Relaxed point defects in CaAl2O4 (P21/m)

Each is one defect in a periodic cell, named by the atoms that it adds and removes. Nearby atoms may have rearranged, and its site needn't be the most stable one. Unless it was free, the lattice is the bulk crystal's, which may come from another functional.

One interstitial Na atom (Al24Ca12NaO48, charge +1), loosely relaxed in r2SCAN:
85
Lattice="6.4515 -5.6355 -5.4678 6.4515 5.6355 -5.4678 1.7684 0 10.9454" pbc="T T T"
Ca 10.612 -1.419 -8.186
O 9.698 -2.841 -6.469
O 9.694 0 -6.45
O 9.696 2.778 -6.484
Al 6.45 -2.827 -5.455
Al 8.851 -1.438 -5.469
Al 6.437 -0.012 -5.456
Al 11.341 -0.017 -5.457
Al 8.888 1.413 -5.364
O 5.622 -4.244 -4.481
O 5.575 -1.419 -4.53
O 5.61 1.403 -4.489
O 5.567 4.212 -4.539
O 8.071 -2.852 -4.413
O 10.478 -1.428 -4.448
O 8.071 0.021 -4.38
O 12.981 -0.021 -4.409
O 10.53 1.378 -4.375
O 8.068 2.82 -4.407
Na 9.671 -2.942 -2.753
Ca 7.03 -4.2 -2.726
Ca 4.196 -1.416 -2.735
Ca 9.688 -0.124 -2.737
Ca 6.969 1.452 -2.729
Ca 12.263 1.508 -2.732
O 13.012 0.001 -1.052
O 8.124 2.783 -1.06
O 8.129 -2.879 -1.032
O 5.677 -1.419 -0.997
O 10.552 -1.417 -1.01
O 3.239 0.004 -1.033
O 8.136 0.041 -1.036
O 10.62 1.354 -0.998
O 5.665 4.208 -0.969
O 5.704 -4.236 -0.893
O 5.712 1.394 -0.896
Al 7.327 -1.427 -0.176
Al 2.408 -1.418 -0.097
Al 12.193 -1.428 -0.115
Al 7.311 4.212 -0.114
Al 4.887 -2.814 0.024
Al 9.755 -2.83 0.019
Al 4.882 -0.023 0.023
Al 4.879 2.798 0.026
Al 9.771 2.809 -0.017
Al 7.361 -4.235 0.095
Al 9.767 -0.027 0.089
Al 2.441 1.384 0.101
Al 7.355 1.395 0.106
Al 12.235 1.388 0.11
O 4.025 -1.425 0.944
O 8.921 -1.426 0.933
O 8.918 4.21 0.914
O 8.978 -4.255 1.003
O 6.541 -2.799 1.045
O 6.544 -0.035 1.046
O 8.987 1.406 1.005
O 1.617 -0.024 1.054
O 11.398 -0.021 1.055
O 4.08 1.389 1.051
O 6.533 2.814 1.059
Ca 2.622 -1.404 2.732
Ca 7.59 -1.398 2.735
Ca 5.72 1.324 2.736
Ca 7.55 4.211 2.73
Ca 10.465 1.417 2.758
O 6.59 -2.83 4.426
O 1.664 0.003 4.409
O 6.581 -0.005 4.421
O 6.564 2.792 4.41
O 9.05 -4.245 4.533
O 4.125 -1.426 4.46
O 9.028 -1.41 4.518
O 4.171 1.409 4.494
O 9.056 1.398 4.544
O 9.012 4.21 4.482
Al 5.748 -1.42 5.357
Al 3.32 -0.016 5.457
Al 8.2 2.811 5.469
Al 8.206 5.619 5.478
Al 5.767 1.401 5.573
O 4.95 -2.833 6.492
O 4.952 -0.023 6.504
O 4.94 2.822 6.509
Ca 4.003 1.392 8.212

One interstitial Na atom (Al24Ca12NaO48, charge -1), loosely relaxed in r2SCAN:
85
Lattice="6.4515 -5.6355 -5.4678 6.4515 5.6355 -5.4678 1.7684 0 10.9454" pbc="T T T"
Ca 10.63 -1.425 -8.197
O 9.657 -2.86 -6.566
O 9.655 0.011 -6.565
O 9.664 2.787 -6.551
Al 8.848 -1.427 -5.611
Al 11.349 -0.008 -5.543
Al 8.904 1.385 -5.374
O 10.489 -1.426 -4.71
O 5.569 -1.424 -4.491
O 12.969 -0.02 -4.494
O 10.538 1.389 -4.547
O 5.603 4.209 -4.5
O 5.661 -4.236 -4.433
O 8.075 -2.804 -4.423
O 8.078 -0.047 -4.415
O 5.66 1.388 -4.436
O 8.102 2.827 -4.439
Na 6.988 -1.437 -2.85
Ca 7.228 -4.363 -2.736
Ca 4.02 -1.424 -2.729
Ca 9.633 -1.359 -2.742
Ca 11.946 1.356 -2.72
Ca 7.216 1.516 -2.735
O 5.677 -1.424 -1.06
O 3.21 0 -1.084
O 5.72 4.21 -1.074
O 5.749 -4.232 -0.994
O 8.131 -2.824 -1.048
O 8.134 -0.025 -1.049
O 13.02 0.009 -0.968
O 5.748 1.382 -0.991
O 8.164 2.792 -1.046
O 10.579 -1.425 -0.807
O 10.629 1.386 -0.847
Al 2.395 -1.425 -0.124
Al 7.312 -1.425 -0.075
Al 4.897 2.793 -0.073
Al 7.318 4.211 -0.125
Al 4.878 -2.838 -0.046
Al 12.216 -1.425 -0.045
Al 4.876 -0.012 -0.046
Al 9.761 2.802 0.038
Al 7.337 -4.229 0.097
Al 9.755 -2.838 0.063
Al 9.76 -0.014 0.076
Al 2.451 1.4 0.093
Al 7.336 1.383 0.1
Al 12.238 1.388 0.165
O 4.027 -1.425 0.857
O 4.085 1.395 0.921
O 8.937 -4.24 1.018
O 6.493 -2.814 1.01
O 8.877 -1.425 0.996
O 1.651 -0.043 1.027
O 6.494 -0.034 1.008
O 8.937 1.39 1.021
O 6.514 2.809 0.98
O 8.897 4.212 0.958
O 11.418 -0.015 1.136
Ca 2.762 -1.428 2.728
Ca 5.486 1.444 2.745
Ca 7.387 4.216 2.734
Ca 7.413 -1.422 2.755
Ca 10.407 1.387 2.753
O 1.714 -0.01 4.419
O 6.557 -2.85 4.481
O 4.125 -1.426 4.531
O 8.967 -1.424 4.488
O 6.555 0.001 4.478
O 6.569 2.779 4.496
O 8.982 4.211 4.476
O 9.051 -4.243 4.561
O 4.177 1.398 4.616
O 9.052 1.391 4.564
Al 5.736 -1.424 5.395
Al 8.191 -2.85 5.47
Al 3.309 -0.016 5.503
Al 8.19 -0.001 5.47
Al 8.205 2.806 5.484
Al 8.203 5.616 5.486
Al 5.785 1.398 5.629
O 4.946 -2.82 6.567
O 4.945 -0.03 6.566
O 4.967 2.8 6.598
Ca 3.953 1.404 8.216

One interstitial Na atom (Al24Ca12NaO48, atomic moments summing to 0.4 μB), loosely relaxed in r2SCAN:
85
Lattice="6.4515 -5.6355 -5.4678 6.4515 5.6355 -5.4678 1.7684 0 10.9454" pbc="T T T"
Ca 10.627 -1.425 -8.198
O 9.661 -2.859 -6.545
O 9.661 0.011 -6.545
O 9.669 2.787 -6.53
Al 8.852 -1.424 -5.599
Al 11.347 -0.008 -5.525
Al 8.904 1.385 -5.36
O 10.491 -1.423 -4.682
O 5.56 -1.424 -4.502
O 12.977 -0.021 -4.479
O 10.535 1.39 -4.51
O 5.602 4.212 -4.504
O 5.65 -4.234 -4.444
O 8.076 -2.802 -4.393
O 8.077 -0.046 -4.394
O 5.65 1.386 -4.444
O 8.099 2.826 -4.422
Na 6.949 -1.423 -2.844
Ca 7.173 -4.362 -2.734
Ca 4.003 -1.425 -2.73
Ca 9.576 -1.432 -2.735
Ca 11.989 1.329 -2.725
Ca 7.175 1.514 -2.734
O 8.13 -2.821 -1.067
O 3.216 0.001 -1.062
O 8.129 -0.027 -1.066
O 8.159 2.793 -1.06
O 5.714 4.212 -1.065
O 5.74 -4.229 -0.973
O 5.668 -1.424 -1.044
O 13.027 0.007 -0.987
O 5.74 1.381 -0.973
O 10.625 1.387 -0.885
O 10.585 -1.424 -0.836
Al 2.399 -1.424 -0.11
Al 7.312 -1.424 -0.078
Al 12.218 -1.424 -0.057
Al 4.896 2.796 -0.056
Al 7.316 4.212 -0.126
Al 4.874 -2.836 -0.026
Al 4.874 -0.011 -0.026
Al 9.763 2.802 0.02
Al 7.339 -4.23 0.097
Al 9.764 -2.835 0.056
Al 9.764 -0.014 0.054
Al 2.452 1.403 0.108
Al 7.339 1.382 0.097
Al 12.233 1.388 0.149
O 4.03 -1.424 0.895
O 8.905 4.212 0.942
O 8.945 -4.236 1.008
O 6.503 -2.814 1.025
O 8.886 -1.424 0.98
O 1.647 -0.038 1.046
O 6.503 -0.035 1.024
O 4.083 1.398 0.958
O 8.945 1.388 1.007
O 6.525 2.809 0.988
O 11.417 -0.014 1.116
Ca 2.71 -1.423 2.732
Ca 5.538 1.459 2.743
Ca 7.415 4.211 2.733
Ca 7.46 -1.424 2.752
Ca 10.417 1.382 2.751
O 1.707 -0.005 4.408
O 6.56 -2.849 4.454
O 4.126 -1.424 4.495
O 8.977 -1.424 4.494
O 6.561 0.001 4.454
O 6.576 2.78 4.483
O 8.994 4.212 4.48
O 9.057 -4.238 4.566
O 4.174 1.401 4.582
O 9.057 1.391 4.566
Al 5.736 -1.424 5.376
Al 8.191 -2.848 5.469
Al 3.312 -0.014 5.488
Al 8.192 0.001 5.469
Al 8.206 2.806 5.484
Al 8.205 5.618 5.483
Al 5.781 1.399 5.617
O 4.942 -2.819 6.544
O 4.942 -0.03 6.544
O 4.965 2.801 6.583
Ca 3.966 1.405 8.219
